Relaxed surfaces of Mn5PdPt4 (C2/m)

Miller indices refer to the conventional cell with roughly a = 14.1 Å, b = 4.0 Å, c = 5.4 Å, beta = 106.5°. A slab's termination, or an adsorbate's site, needn't be the most stable one. Unless it was free, the lattice is the bulk crystal's, which may come from another functional.

A (310) slab (40 Mn, 8 Pd and 32 Pt atoms), relaxed in r2SCAN:
80
Lattice="5.4205 0 0 1.3979 18.0882 0 0 0 26.263" pbc="T T F"
Pd 3.454 3.612 7.232
Mn 0.727 3.722 7.21
Mn 2.243 1.324 7.699
Pt 4.998 1.371 7.804
Mn 5.659 10.488 7.772
Pt 2.95 10.295 7.877
Mn 1.727 8.04 8.276
Mn 5.142 17.096 8.27
Pt 4.512 8.095 8.383
Pt 2.46 17.145 8.395
Mn 3.203 5.731 8.842
Pt 0.497 5.746 8.895
Mn 1.191 14.771 8.865
Pt 3.931 14.821 8.98
Mn 2.658 12.438 9.372
Pt 1.946 3.377 9.548
Mn 4.66 3.375 9.534
Pt 5.383 12.462 9.499
Mn 0.715 1.009 10.134
Pd 3.409 1.003 10.147
Mn 4.139 10.075 10.14
Pd 1.405 10.075 10.162
Pt 2.879 7.705 10.739
Mn 5.607 7.717 10.731
Mn 3.581 16.748 10.726
Pt 6.277 16.745 10.742
Mn 1.661 5.377 11.302
Pt 4.366 5.377 11.335
Pt 2.334 14.391 11.325
Mn 5.064 14.411 11.32
Pt 0.436 3.023 11.929
Mn 3.152 3.024 11.938
Mn 1.123 12.076 11.914
Pt 3.819 12.066 11.907
Pt 1.931 0.674 12.538
Mn 4.641 0.675 12.538
Mn 2.629 9.725 12.545
Pt 5.337 9.729 12.526
Pd 1.398 7.378 13.129
Mn 4.107 7.388 13.138
Mn 2.097 16.414 13.125
Pd 4.806 16.424 13.134
Pt 2.875 5.039 13.725
Mn 5.586 5.039 13.725
Mn 3.574 14.077 13.717
Pt 6.287 14.073 13.737
Mn 1.654 2.69 14.324
Pt 4.37 2.691 14.334
Mn 5.081 11.726 14.349
Pt 2.385 11.736 14.356
Pt 0.44 0.336 14.928
Mn 1.14 9.391 14.943
Pt 3.87 9.411 14.937
Mn 3.145 0.337 14.961
Mn 2.623 7.054 15.537
Pt 5.347 7.057 15.521
Pt 3.325 16.097 15.524
Mn 6.017 16.085 15.532
Pd 1.397 4.711 16.116
Mn 4.091 4.705 16.129
Mn 2.064 13.727 16.123
Pd 4.799 13.727 16.101
Pt 2.86 2.337 16.715
Mn 5.567 2.339 16.729
Pt 6.241 11.34 16.763
Mn 3.546 11.364 16.89
Pt 2.272 8.981 17.282
Mn 5.013 9.031 17.398
Mn 3.001 18.071 17.42
Pt 5.707 18.056 17.368
Pt 3.744 6.657 17.868
Pt 1.692 15.707 17.879
Mn 1.062 6.706 17.992
Mn 4.477 15.762 17.987
Pt 3.254 13.507 18.386
Pt 5.228 4.343 18.459
Mn 5.965 13.314 18.491
Mn 2.563 4.389 18.563
Pd 1.352 2.102 19.031
Mn 4.079 1.992 19.053

A (010) slab (30 Mn, 6 Pd and 24 Pt atoms), relaxed in r2SCAN:
60
Lattice="5.4205 0 0 1.3979 13.4872 0 0 0 24.3244" pbc="T T F"
Mn 1.196 1.377 7.036
Mn 5.623 12.11 7.036
Mn 3.669 3.985 7.066
Mn 0.699 6.744 7.087
Mn 3.149 9.503 7.066
Pt 3.918 1.297 7.25
Pt 0.965 4.069 7.226
Pd 3.409 6.744 7.197
Pt 5.853 9.418 7.226
Pt 2.9 12.191 7.25
Pt 2.429 2.677 9.141
Mn 5.143 2.696 9.124
Mn 2.188 5.39 9.126
Pt 4.878 5.404 9.129
Pt 1.94 8.083 9.129
Mn 4.63 8.097 9.126
Mn 1.675 10.792 9.124
Pt 4.389 10.81 9.141
Pd 0 0 9.173
Mn 2.71 0 9.162
Mn 3.671 4.039 11.146
Pt 0.962 4.051 11.145
Mn 0.699 6.744 11.139
Mn 3.148 9.448 11.146
Pt 5.857 9.436 11.145
Pt 3.936 1.347 11.171
Mn 1.222 1.352 11.168
Pd 3.409 6.744 11.15
Pt 2.883 12.14 11.171
Mn 5.597 12.135 11.168
Pd 0 0 13.174
Mn 2.71 0 13.186
Pt 2.448 2.693 13.179
Mn 5.159 2.705 13.178
Mn 2.188 5.391 13.157
Pt 4.894 5.397 13.153
Pt 1.924 8.09 13.153
Mn 4.63 8.096 13.157
Mn 1.659 10.782 13.178
Pt 4.371 10.794 13.179
Pt 3.952 1.339 15.196
Mn 1.221 1.353 15.199
Mn 3.687 4.048 15.201
Pt 0.98 4.067 15.183
Mn 0.699 6.744 15.163
Pd 3.409 6.744 15.151
Mn 3.131 9.439 15.201
Pt 5.838 9.42 15.183
Pt 2.867 12.148 15.196
Mn 5.597 12.134 15.199
Pd 0 0 17.128
Pt 2.445 2.675 17.098
Pt 4.911 5.447 17.075
Pt 1.907 8.04 17.075
Pt 4.374 10.812 17.098
Mn 2.71 0 17.237
Mn 5.161 2.759 17.258
Mn 2.214 5.367 17.289
Mn 4.605 8.12 17.289
Mn 1.657 10.729 17.258

A (30-1) slab (30 Mn, 6 Pd and 24 Pt atoms), relaxed in r2SCAN:
60
Lattice="4.0177 0 0 0 18.2124 0 0 0 24.3267" pbc="T T F"
Mn 2.009 16.391 7.044
Mn 2.009 1.82 7.061
Mn 2.009 5.395 7.094
Mn 2.009 9.182 7.098
Mn 2.009 12.747 7.052
Pd 0 7.29 7.19
Pt 0 14.566 7.248
Pt 0 18.207 7.243
Pt 0 3.632 7.256
Pt 0 10.944 7.258
Mn 0 1.811 9.142
Mn 0 5.471 9.13
Pt 2.009 7.284 9.1
Mn 0 9.103 9.14
Mn 0 12.76 9.15
Pd 2.009 14.57 9.15
Mn 0 16.384 9.134
Pt 2.009 18.197 9.148
Pt 2.009 3.633 9.173
Pt 2.009 10.951 9.174
Mn 2.009 9.096 11.146
Pt 0 0 11.156
Mn 2.009 1.815 11.16
Pd 0 3.648 11.161
Mn 2.009 5.473 11.151
Pt 0 7.276 11.15
Pt 0 10.925 11.17
Mn 2.009 12.756 11.169
Pt 0 14.573 11.158
Mn 2.009 16.388 11.159
Mn 0 1.813 13.157
Pt 2.009 3.644 13.157
Mn 0 5.472 13.181
Pt 2.009 7.293 13.178
Mn 0 9.096 13.177
Pd 2.009 10.92 13.166
Mn 0 12.754 13.166
Pt 2.009 14.569 13.17
Mn 0 16.393 13.166
Pt 2.009 18.208 13.168
Pd 0 -0.001 15.176
Mn 2.009 1.809 15.177
Pt 0 3.618 15.153
Mn 2.009 5.466 15.188
Pt 0 7.286 15.23
Mn 2.009 9.099 15.198
Pt 0 10.937 15.154
Mn 2.009 12.759 15.184
Pt 0 14.585 15.178
Mn 2.009 16.398 15.193
Pt 2.009 0.006 17.079
Pt 2.009 3.626 17.071
Pd 2.009 7.278 17.139
Pt 2.009 10.943 17.072
Pt 2.009 14.577 17.084
Mn 0 5.387 17.226
Mn 0 9.179 17.232
Mn 0 1.824 17.273
Mn 0 12.754 17.264
Mn 0 16.393 17.28

A (100) slab (10 Mn, 2 Pd and 8 Pt atoms), relaxed in r2SCAN:
20
Lattice="4.0177 0 0 0 5.4205 0 0 0 26.4246" pbc="T T F"
Mn 2.009 5.141 7.142
Pt 2.009 2.46 7.323
Pt 0 0.867 8.434
Mn 0 3.628 8.435
Pd 2.009 4.812 9.84
Mn 2.009 2.099 9.856
Mn 0 0.619 11.168
Pt 0 3.327 11.183
Pt 2.009 1.833 12.541
Mn 2.009 4.544 12.534
Pt 0 0.349 13.883
Mn 0 3.059 13.89
Pt 2.009 4.276 15.242
Mn 2.009 1.563 15.257
Mn 0 0.084 16.568
Pd 0 2.791 16.584
Pt 2.009 1.315 17.991
Mn 2.009 3.975 17.989
Pt 0 5.144 19.101
Mn 0 2.462 19.282

A (111) slab (40 Mn, 8 Pd and 32 Pt atoms), relaxed in r2SCAN:
80
Lattice="6.7471 0 0 -0.8391 14.6124 0 0 0 26.1968" pbc="T T F"
Pd 6.696 0.031 7.259
Mn 4.266 5.84 7.547
Mn 3.746 13.073 7.493
Pt 2.087 4.296 7.919
Pt 1.606 11.572 7.917
Mn -0.122 2.611 7.993
Mn 6.146 9.903 8.014
Pt 4.396 1.006 8.402
Pt 3.97 8.313 8.435
Mn 1.751 6.767 8.547
Mn 1.344 14.072 8.565
Pt 6.348 5.114 8.921
Pt 5.883 12.394 8.898
Mn 4.204 3.512 9.176
Mn 3.743 10.825 9.18
Pt 1.998 1.934 9.474
Pt 1.534 9.235 9.462
Mn 6.125 7.645 9.696
Mn 6.543 0.358 9.8
Pd 3.94 6.051 10.143
Pd 3.494 13.351 10.14
Mn 1.776 4.475 10.44
Mn 1.325 11.783 10.444
Pt 6.344 2.888 10.716
Pt 5.895 10.192 10.71
Mn 4.141 1.323 11.012
Mn 3.708 8.63 11.028
Pt 1.541 7.027 11.292
Pt 1.123 14.329 11.312
Mn 6.125 5.447 11.592
Mn 5.69 12.748 11.589
Pt 3.954 3.869 11.921
Pt 3.511 11.167 11.922
Mn 1.77 2.264 12.182
Mn 1.338 9.57 12.191
Pt 6.318 0.68 12.491
Pt 5.898 7.985 12.467
Mn 3.714 6.419 12.806
Mn 3.29 13.722 12.803
Pd 1.549 4.822 13.093
Pd 1.116 12.128 13.103
Mn 6.123 3.228 13.393
Mn 5.698 10.531 13.389
Pt 3.933 1.657 13.705
Pt 3.514 8.964 13.729
Mn 1.734 0.073 14.013
Mn 1.327 7.38 14.005
Pt 5.901 5.782 14.273
Pt 5.459 13.081 14.274
Mn 3.723 4.201 14.607
Mn 3.287 11.503 14.604
Pt 1.543 2.621 14.884
Pt 1.124 9.923 14.904
Mn 6.11 1.015 15.184
Mn 5.705 8.32 15.168
Pt 3.517 6.758 15.486
Pt 3.069 14.062 15.479
Mn 1.341 5.167 15.752
Mn 0.889 12.475 15.756
Pd 5.918 3.599 16.056
Pd 5.473 10.898 16.053
Mn 3.709 1.979 16.395
Mn 3.287 9.305 16.5
Pt 1.506 0.403 16.721
Pt 1.131 7.715 16.734
Mn 5.669 6.124 17.015
Mn 5.208 13.438 17.02
Pt 3.529 4.556 17.298
Pt 3.064 11.836 17.275
Mn 1.321 2.878 17.631
Mn 0.915 10.183 17.649
Pt 5.856 1.331 17.794
Pt 5.442 8.636 17.761
Mn 3.266 7.047 18.182
Mn 2.787 14.338 18.202
Pt 1.059 5.377 18.279
Pt 0.578 12.654 18.277
Mn 5.147 11.11 18.649
Mn 5.667 3.877 18.703
Pd 3.555 2.306 18.937

A (11-1) slab (40 Mn, 8 Pd and 32 Pt atoms), relaxed in r2SCAN:
80
Lattice="6.7471 0 0 1.1231 13.5128 0 0 0 27.1665" pbc="T T F"
Pd 1.42 6.96 7.265
Mn 1.807 4.29 7.513
Mn 5.795 10.959 7.546
Pt 1.866 1.644 7.927
Pt 5.852 8.363 7.897
Mn 6.072 5.656 8.085
Mn 3.349 12.457 8.097
Pt 3.557 9.837 8.448
Pt 6.332 3.078 8.464
Mn 6.516 0.325 8.675
Mn 3.698 7.085 8.672
Pt 3.952 4.418 9.047
Pt 1.181 11.217 9.033
Mn 4.128 1.719 9.258
Mn 1.332 8.542 9.331
Pt 5.509 12.582 9.637
Pt 1.551 5.801 9.731
Mn 1.743 3.105 10.048
Mn 5.691 9.861 10.041
Pd 1.97 0.377 10.377
Pd 5.884 7.137 10.39
Mn 6.109 4.467 10.69
Mn 3.323 11.22 10.673
Pt 6.296 1.754 11.005
Pt 3.494 8.518 11.014
Mn 3.722 5.853 11.313
Mn 7.659 12.612 11.302
Pt 3.924 3.156 11.647
Pt 1.117 9.93 11.658
Mn 4.138 0.497 11.951
Mn 1.321 7.269 11.974
Pt 1.543 4.585 12.297
Pt 5.486 11.341 12.292
Mn 1.74 1.891 12.609
Mn 5.68 8.651 12.617
Pt 5.894 5.973 12.946
Pt 3.085 12.722 12.928
Mn 6.101 3.284 13.258
Mn 3.292 10.038 13.256
Pd 6.316 0.594 13.577
Pd 3.506 7.355 13.589
Mn 3.72 4.665 13.909
Mn 7.653 11.424 13.911
Pt 3.927 1.977 14.221
Pt 1.112 8.74 14.238
Mn 5.265 12.811 14.55
Mn 1.335 6.058 14.557
Pt 1.531 3.364 14.869
Pt 5.459 10.121 14.875
Mn 1.753 0.68 15.193
Mn 5.683 7.452 15.215
Pt 5.898 4.793 15.519
Pt 3.08 11.532 15.509
Mn 6.1 2.096 15.854
Mn 3.286 8.85 15.864
Pt 3.526 6.195 16.161
Pt 7.451 12.944 16.153
Mn 3.713 3.482 16.476
Mn 0.874 10.243 16.493
Pd 3.938 0.813 16.776
Pd 1.104 7.572 16.79
Mn 1.332 4.844 17.118
Mn 5.254 11.602 17.126
Pt 1.524 2.148 17.436
Pt 5.436 8.88 17.529
Mn 2.866 12.92 17.836
Mn 5.693 6.23 17.908
Pt 5.869 3.531 18.119
Pt 3.016 10.244 18.133
Mn 6.124 0.864 18.494
Mn 3.306 7.624 18.491
Pt 3.49 4.871 18.703
Pt 7.388 11.624 18.719
Mn 3.749 2.293 19.082
Mn 0.848 9.004 19.069
Pt 1.21 6.304 19.238
Pt 5.093 13.1 19.269
Mn 5.149 10.505 19.62
Mn 1.267 3.659 19.654
Pd 1.655 0.988 19.902

A (40-1) slab (40 Mn, 8 Pd and 32 Pt atoms), relaxed in r2SCAN:
80
Lattice="4.0177 0 0 0 22.2206 0 0 0 27.4402" pbc="T T F"
Pd 2.009 15.579 7.23
Mn 2.009 6.199 7.538
Mn 0 17.312 7.467
Pt 0 7.888 7.949
Pt 2.009 19.016 7.926
Mn 2.009 9.669 8.042
Mn 0 20.828 8.04
Pt 2.009 0.356 8.55
Mn 0 2.214 8.643
Pt 0 11.396 8.55
Mn 2.009 13.237 8.597
Pt 2.009 3.982 9.105
Pt 0 15.024 9.059
Mn 0 5.678 9.371
Mn 2.009 16.844 9.444
Pt 2.009 7.545 9.842
Pt 0 18.686 9.809
Mn 0 9.33 10.14
Mn 2.009 20.466 10.105
Pd 0 0.024 10.426
Pd 2.009 11.11 10.435
Mn 2.009 1.806 10.718
Mn 0 12.903 10.698
Pt 2.009 14.66 11.045
Pt 0 3.557 11.058
Mn 2.009 5.366 11.403
Mn 0 16.466 11.367
Pt 2.009 18.281 11.749
Pt 0 7.153 11.769
Mn 2.009 8.969 12.113
Mn 0 20.088 12.088
Pt 0 10.757 12.422
Pt 2.009 21.874 12.406
Mn 0 1.429 12.727
Mn 2.009 12.534 12.721
Pt 0 14.323 13.033
Pt 2.009 3.218 13.054
Mn 0 5.003 13.385
Mn 2.009 16.113 13.36
Pd 2.009 6.802 13.737
Pd 0 17.913 13.704
Mn 0 8.602 14.081
Mn 2.009 19.713 14.056
Pt 2.009 10.392 14.407
Pt 0 21.498 14.386
Mn 2.009 1.065 14.713
Mn 0 12.181 14.719
Pt 0 2.841 15.035
Pt 2.009 13.958 15.018
Mn 0 15.746 15.327
Mn 2.009 4.627 15.352
Pt 0 6.435 15.691
Pt 2.009 17.563 15.671
Mn 0 19.349 16.037
Mn 2.009 8.249 16.074
Pt 0 10.055 16.395
Pt 2.009 21.158 16.383
Mn 0 0.689 16.722
Mn 2.009 11.813 16.742
Pd 2.009 2.47 17.015
Pd 0 13.605 17.006
Mn 0 4.25 17.335
Mn 2.009 15.386 17.3
Pt 2.009 6.03 17.632
Pt 0 17.17 17.598
Mn 0 7.871 17.997
Mn 2.009 19.038 18.07
Pt 0 20.733 18.336
Pt 2.009 9.691 18.381
Mn 2.009 0.281 18.797
Mn 0 11.478 18.843
Pt 0 2.139 18.891
Pt 2.009 13.32 18.89
Mn 2.009 3.887 19.4
Mn 0 15.047 19.399
Pt 0 5.7 19.515
Pt 2.009 16.827 19.491
Mn 0 18.516 19.903
Mn 2.009 7.403 19.974
Pd 0 9.136 20.21

A (110) slab (30 Mn, 6 Pd and 24 Pt atoms), relaxed in r2SCAN:
60
Lattice="5.4205 0 0 1.3979 14.0729 0 0 0 26.6023" pbc="T T F"
Mn 5.709 11.097 7.157
Pt 2.991 11.115 7.337
Mn 2.604 13.679 7.845
Pt 5.327 13.556 8.036
Mn 3.672 2.104 8.602
Mn 1.765 9.16 8.616
Pt 4.53 9.254 8.705
Pt 0.969 2.151 8.774
Mn 0.668 4.779 9.378
Pd 3.387 4.669 9.472
Mn 4.136 11.746 9.522
Pd 1.426 11.755 9.521
Mn 3.219 7.319 10.117
Pt 5.93 7.341 10.143
Pt 2.432 0.27 10.222
Mn 5.152 0.293 10.213
Mn 2.174 2.879 10.972
Pt 4.875 2.891 10.968
Pt 2.878 9.88 11.03
Mn 5.614 9.883 11.01
Pt 1.926 5.484 11.703
Mn 4.641 5.495 11.704
Mn 2.636 12.486 11.797
Pt 5.351 12.486 11.791
Pt 0.954 1.018 12.522
Mn 3.665 1.01 12.515
Mn 1.664 8.027 12.515
Pt 4.368 8.047 12.554
Mn 0.691 3.612 13.269
Pd 3.404 3.619 13.262
Pd 1.403 10.608 13.34
Mn 4.116 10.615 13.333
Pt 5.859 6.18 14.048
Mn 3.143 6.2 14.087
Pt 3.852 13.209 14.081
Mn 6.562 13.217 14.087
Mn 2.171 1.741 14.805
Pt 4.877 1.741 14.811
Pt 2.881 8.743 14.9
Mn 5.586 8.732 14.898
Pt 1.929 4.347 15.572
Mn 4.613 4.345 15.592
Mn 2.633 11.348 15.63
Pt 5.353 11.336 15.634
Mn 5.075 13.934 16.39
Pt 2.375 13.957 16.38
Mn 1.588 6.908 16.485
Pt 4.298 6.886 16.459
Mn 0.67 2.481 17.081
Pd 3.381 2.473 17.081
Pd 1.42 9.558 17.13
Mn 4.139 9.448 17.225
Pt 3.838 12.076 17.828
Pt 5.698 4.973 17.897
Mn 3.043 5.067 17.986
Mn 6.555 12.123 18.001
Pt 4.9 0.671 18.566
Mn 2.202 0.548 18.757
Pt 1.816 3.112 19.265
Mn 4.52 3.13 19.446
